Relaxed point defects in Mg2HgTe3 (Cc)

Each is one defect in a periodic cell, named by the atoms that it adds and removes. Nearby atoms may have rearranged, and its site needn't be the most stable one. Unless it was free, the lattice is the bulk crystal's, which may come from another functional.

One interstitial Cl atom (ClHg8Mg16Te24, charge +1), relaxed in r2SCAN+rVV10:
49
Lattice="6.6228 -6.8543 -7.4737 6.6228 6.8543 -7.4737 9.2107 -6.8543 7.4803" pbc="T T T"
Cl 12.956 -1.156 -13.301
Mg 12.218 -1.117 -10.961
Te 10.713 -3.315 -10.28
Te 10.775 1.136 -10.295
Te 14.843 -1.169 -10.177
Mg 14.419 -5.654 -7.486
Mg 10.562 -3.385 -7.486
Mg 10.568 1.125 -7.51
Hg 14.684 -1.161 -7.365
Hg 6.686 -1.136 -7.337
Te 9.184 -5.64 -6.617
Te 13.209 1.145 -6.647
Te 9.228 3.355 -6.556
Te 13.167 -3.399 -6.536
Te 16.964 -5.375 -6.386
Te 9.367 -1.122 -6.399
Hg 13.532 1.363 -3.88
Hg 9.353 -5.668 -3.799
Mg 13.46 -3.479 -3.797
Mg 9.412 3.416 -3.786
Mg 13.293 -7.936 -3.703
Mg 5.431 -3.404 -3.736
Hg 5.358 1.137 -3.69
Mg 17.283 -10.26 -3.61
Mg 9.328 -1.085 -3.6
Hg 17.234 -5.69 -3.493
Te 12.179 -1.094 -3.015
Te 12.011 -10.234 -2.796
Te 12.038 -5.63 -2.8
Te 8.036 -3.361 -2.763
Te 4.104 -1.182 -2.754
Te 8.064 1.208 -2.757
Te 15.911 -8.029 -2.722
Te 16.017 -3.308 -2.715
Te 13.502 -1.141 -0.574
Mg 15.67 -12.794 0.027
Mg 12.01 -10.275 -0.028
Mg 11.988 -5.695 -0.04
Mg 7.815 -3.404 -0.013
Mg 15.747 -3.213 0.065
Hg 3.923 -1.136 0.121
Hg 10.983 -1.107 0.74
Te 14.572 -5.589 0.945
Te 14.577 -10.399 0.973
Te 10.741 -7.986 0.97
Te 6.643 -1.108 0.991
Te 10.354 -3.71 1.099
Mg 10.74 -7.963 3.729
Te 9.457 -5.714 4.749

One interstitial Cl atom (ClHg8Mg16Te24, atomic moments summing to 0.6 μB), loosely relaxed in r2SCAN+rVV10:
49
Lattice="6.6228 -6.8543 -7.4737 6.6228 6.8543 -7.4737 9.2107 -6.8543 7.4803" pbc="T T T"
Mg 11.84 -1.317 -11.312
Te 14.538 -1.175 -10.659
Te 10.463 -3.517 -10.303
Te 10.637 1 -10.306
Te 13.626 -2.829 -8.167
Mg 14.393 -5.482 -7.465
Mg 10.935 -3.474 -7.471
Mg 18.471 -3.464 -7.45
Mg 10.589 0.998 -7.54
Mg 6.662 3.402 -7.48
Mg 6.614 -5.781 -7.447
Hg 6.648 -1.271 -7.444
Hg 14.77 -0.725 -6.868
Te 9.287 -5.646 -6.679
Te 9.389 -1.311 -6.586
Te 9.289 3.271 -6.597
Te 17.042 -5.647 -6.53
Cl 12.6 -4.409 -5.609
Hg 9.292 -5.64 -3.853
Mg 9.227 -1.262 -3.83
Mg 9.173 3.286 -3.821
Mg 13.163 -7.996 -3.745
Hg 17.146 -5.803 -3.674
Mg 5.258 -3.53 -3.727
Hg 5.292 1.061 -3.687
Hg 13.07 1.169 -3.527
Mg 13.1 -3.654 -3.41
Te 15.78 -8.112 -2.805
Te 15.782 -3.467 -2.781
Te 7.87 -3.436 -2.788
Te 11.829 -1.265 -2.837
Te 7.998 0.967 -2.821
Te 11.752 -10.194 -2.743
Te 3.978 -1.275 -2.748
Te 11.799 -5.912 -2.507
Mg 7.941 -3.335 -0.02
Hg 11.747 -1.108 0.014
Hg 3.981 -1.195 0.12
Mg 11.96 -5.715 0.215
Te 14.622 -5.74 0.947
Te 14.473 -1.205 0.872
Te 6.686 -1.067 0.949
Te 14.465 -10.406 0.973
Te 10.516 -3.488 0.974
Te 6.503 -5.462 1.05
Te 10.781 -8.013 1.191
Mg 10.463 -3.518 3.739
Mg 10.545 -8.04 3.945
Te 9.171 -5.765 4.732

One interstitial Cl atom (ClHg16Mg32Te48, charge -1), relaxed in r2SCAN+rVV10:
97
Lattice="15.8335 0 0.0065 -2.6644 13.7086 7.4754 -2.6644 -13.7086 7.4754" pbc="T T T"
Te 10.534 1.192 0.884
Te 2.65 1.27 0.86
Te 6.639 -1.155 0.957
Te 14.548 -1.124 0.969
Mg 2.734 -3.675 3.623
Hg 14.449 -5.709 3.735
Mg 10.584 -3.403 3.736
Mg -1.269 -1.149 3.745
Mg 6.589 -1.109 3.745
Hg 2.658 1.058 3.684
Hg 10.628 1.151 3.712
Mg -1.296 3.428 3.73
Mg 6.625 3.41 3.743
Mg 10.523 5.726 3.742
Hg 6.773 -5.706 3.786
Mg 2.608 5.711 3.836
Te 13.174 -8.083 4.631
Te 1.392 -1.311 4.562
Te 9.232 -1.148 4.619
Te 1.321 3.395 4.644
Te 5.282 5.672 4.622
Te 13.167 5.692 4.576
Te 5.362 -8.079 4.66
Te 5.357 -3.353 4.74
Te 13.173 -3.35 4.705
Te 13.281 1.139 4.702
Te 5.317 1.159 4.707
Te 9.239 3.454 4.693
Te 9.274 8.005 4.72
Te 9.427 -5.712 4.761
Te 1.16 -5.707 4.899
Te 1.418 8.001 4.884
Mg 1.349 -10.197 7.433
Hg -2.611 -8.013 7.447
Hg 1.335 -1.243 7.374
Mg 1.344 3.307 7.406
Hg 13.126 5.628 7.396
Hg 5.318 5.712 7.449
Mg 13.135 10.319 7.42
Hg 1.329 12.695 7.366
Mg -2.656 -12.57 7.476
Mg 5.224 -12.584 7.48
Mg 9.248 -10.27 7.476
Hg 5.299 -8.035 7.451
Mg 9.257 -5.73 7.533
Mg -2.619 -3.446 7.477
Mg 5.296 -3.417 7.485
Hg 9.258 -1.178 7.45
Mg -2.654 1.113 7.475
Mg 5.225 1.121 7.486
Mg 9.225 3.388 7.473
Mg 9.232 7.98 7.505
Mg 5.311 10.29 7.475
Hg 9.231 12.585 7.462
Mg 1.235 -5.725 7.623
Mg 1.213 7.988 7.756
Te -0.007 1.08 8.325
Te -0.058 5.481 8.276
Te -0.114 10.466 8.274
Te 3.932 -10.328 8.445
Te 11.848 -10.327 8.431
Te 3.935 -5.695 8.353
Te 11.892 -5.698 8.426
Te 7.905 -3.485 8.437
Te 3.979 -1.166 8.446
Te 11.913 -1.171 8.439
Te 7.873 1.135 8.36
Te 11.814 3.326 8.442
Te 3.941 3.388 8.425
Te 7.984 5.676 8.444
Te 4.03 8.023 8.374
Te 11.873 8.008 8.37
Te 7.917 10.248 8.435
Te 0.009 -8.025 8.536
Te 7.962 -8.005 8.452
Te -0.049 -3.459 8.521
Cl 1.082 7.993 10.209
Mg 0.032 5.955 11.092
Hg 3.953 -5.703 11.174
Mg 7.904 -3.447 11.208
Mg -3.986 -1.155 11.216
Mg 3.923 -1.142 11.218
Hg 7.968 1.137 11.19
Hg -0.006 1.271 11.151
Mg -3.885 3.418 11.213
Mg 3.973 3.37 11.215
Mg 7.883 5.672 11.218
Hg -3.829 -5.713 11.265
Mg -0.021 -3.435 11.297
Te -1.329 -1.102 12.033
Te 10.514 -3.411 12.123
Te 6.571 -1.175 12.103
Te -1.268 3.608 12.123
Te 2.617 -3.391 12.174
Te 2.654 1.127 12.178
Te 10.623 1.15 12.179
Te 6.579 3.424 12.17
